Relaxed crystal structures

Hf4Ir7Ge6 (Im-3m), relaxed in r2SCAN:
{"group": "Im-3m", "cell": {"a": 8.154}, "sites": [["Hf", "8c", 0.25, 0.25, 0.25], ["Ir", "2a", 0, 0, 0], ["Ir", "12d", 0.25, 0, 0.5], ["Ge", "12e", 0.3137, 0, 0]]}

Hf4Os6IrGe6 (Im-3m), relaxed in r2SCAN:
{"group": "Im-3m", "cell": {"a": 8.141}, "sites": [["Hf", "8c", 0.25, 0.25, 0.25], ["Ir", "2a", 0, 0, 0], ["Os", "12d", 0.25, 0, 0.5], ["Ge", "12e", 0.3089, 0, 0]]}

Hf4Os2Ir5Ge6 (I4/mmm), relaxed in r2SCAN:
{"group": "I4/mmm", "cell": {"a": 8.143, "c": 8.172}, "sites": [["Hf", "8f", 0.25, 0.25, 0.25], ["Ir", "2a", 0, 0, 0], ["Os", "4d", 0, 0.5, 0.25], ["Ir", "8j", 0.2506, 0.5, 0], ["Ge", "4e", 0, 0, 0.3129], ["Ge", "8i", 0.3132, 0, 0]]}

Hf3Os2IrGe3 (Ima2), relaxed in r2SCAN:
{"group": "Ima2", "cell": {"a": 7.631, "b": 11.51, "c": 6.671}, "sites": [["Hf", "4b", 0.25, 0.2008, 0.296], ["Hf", "4b", 0.25, 0.7708, 0.261], ["Hf", "4b", 0.25, 0.9991, 0.9133], ["Os", "8c", 0.0314, 0.3774, 0.1198], ["Ir", "4a", 0, 0, 0.2484], ["Ge", "8c", 0.0058, 0.167, 0.9951], ["Ge", "4b", 0.25, 0.9687, 0.498]]}

Hf2IrGe (Amm2), relaxed in r2SCAN:
{"group": "Amm2", "cell": {"a": 4, "b": 3.651, "c": 10.09}, "sites": [["Hf", "2a", 0, 0, 0.14], ["Hf", "2b", 0.5, 0, 0.8546], ["Ir", "2a", 0, 0, 0.4053], ["Ge", "2b", 0.5, 0, 0.5794]]}

Hf3Ir3Ge2 (Cmcm), relaxed in r2SCAN:
{"group": "Cmcm", "cell": {"a": 3.971, "b": 10.259, "c": 13.741}, "sites": [["Hf", "8f", 0, 0.4312, 0.1229], ["Hf", "4c", 0, 0.1471, 0.25], ["Ir", "8f", 0, 0.7053, 0.1048], ["Ir", "4c", 0, 0.8849, 0.25], ["Ge", "8f", 0, 0.1181, 0.0273]]}

Hf2IrGe (P21/m), relaxed in r2SCAN:
{"group": "P2_1/m", "cell": {"a": 5.377, "b": 3.975, "c": 7.557, "beta": 111.74}, "sites": [["Hf", "2e", 0.7022, 0.25, 0.4393], ["Hf", "2e", 0.7293, 0.25, 0.9126], ["Ir", "2e", 0.1603, 0.25, 0.2886], ["Ge", "2e", 0.1837, 0.25, 0.7933]]}

Hf4OsIrGe2 (Amm2), relaxed in r2SCAN:
{"group": "Amm2", "cell": {"a": 8.232, "b": 3.519, "c": 10.102}, "sites": [["Hf", "2a", 0, 0, 0.14], ["Hf", "2b", 0.5, 0, 0.1413], ["Hf", "4c", 0.2512, 0, 0.854], ["Ir", "2a", 0, 0, 0.4061], ["Os", "2b", 0.5, 0, 0.4072], ["Ge", "4c", 0.2492, 0, 0.579]]}

Hf2Os3IrGe2 (P-4m2), relaxed in r2SCAN:
{"group": "P-4m2", "cell": {"a": 4.313, "c": 6.68}, "sites": [["Ir", "1a", 0, 0, 0], ["Os", "1b", 0.5, 0.5, 0], ["Os", "1c", 0.5, 0.5, 0.5], ["Os", "1d", 0, 0, 0.5], ["Hf", "2g", 0, 0.5, 0.2491], ["Ge", "2g", 0, 0.5, 0.7392]]}

Hf2IrGe (Pmc21), relaxed in r2SCAN:
{"group": "Pmc2_1", "cell": {"a": 4.021, "b": 5.361, "c": 6.86}, "sites": [["Hf", "2a", 0, 0.8678, 0.178], ["Hf", "2b", 0.5, 0.6048, 0.8213], ["Ir", "2a", 0, 0.3978, 0.0537], ["Ge", "2b", 0.5, 0.0975, 0.9582]]}

Hf2IrGe (Pmn21), relaxed in r2SCAN:
{"group": "Pmn2_1", "cell": {"a": 8.03, "b": 5.383, "c": 6.815}, "sites": [["Hf", "2a", 0, 0.1273, 0], ["Hf", "2a", 0, 0.8666, 0.4871], ["Hf", "4b", 0.2212, 0.3949, 0.6459], ["Ir", "2a", 0, 0.4068, 0.3447], ["Ir", "2a", 0, 0.6089, 0.9163], ["Ge", "4b", 0.2424, 0.8948, 0.7798]]}

Hf2IrGe (Cm), relaxed in r2SCAN:
{"group": "Cm", "cell": {"a": 7.26, "b": 8.012, "c": 5.358, "beta": 109.55}, "sites": [["Hf", "2a", 0.0587, 0, 0.2884], ["Hf", "2a", 0.57, 0, 0.28], ["Hf", "4b", 0.4209, 0.2228, 0.7101], ["Ir", "2a", 0.1614, 0, 0.8094], ["Ir", "2a", 0.7263, 0, 0.8085], ["Ge", "4b", 0.2824, 0.2451, 0.1557]]}

Hf2IrGe (Cmc21), relaxed in PBE:
{"group": "Cmc2_1", "cell": {"a": 8.092, "b": 10.826, "c": 6.834}, "sites": [["Hf", "4a", 0, 0.0625, 0], ["Hf", "4a", 0, 0.4318, 0.497], ["Hf", "8b", 0.2269, 0.1975, 0.6473], ["Ir", "4a", 0, 0.2044, 0.3517], ["Ir", "4a", 0, 0.3039, 0.9084], ["Ge", "8b", 0.2482, 0.4493, 0.7814]]}

Hf2IrGe (Cmc21), relaxed in r2SCAN:
{"group": "Cmc2_1", "cell": {"a": 8.029, "b": 10.761, "c": 6.825}, "sites": [["Hf", "4a", 0, 0.0629, 0], ["Hf", "4a", 0, 0.4322, 0.4974], ["Hf", "8b", 0.2277, 0.1976, 0.6457], ["Ir", "4a", 0, 0.2046, 0.3526], ["Ir", "4a", 0, 0.3032, 0.907], ["Ge", "8b", 0.2483, 0.4491, 0.7807]]}
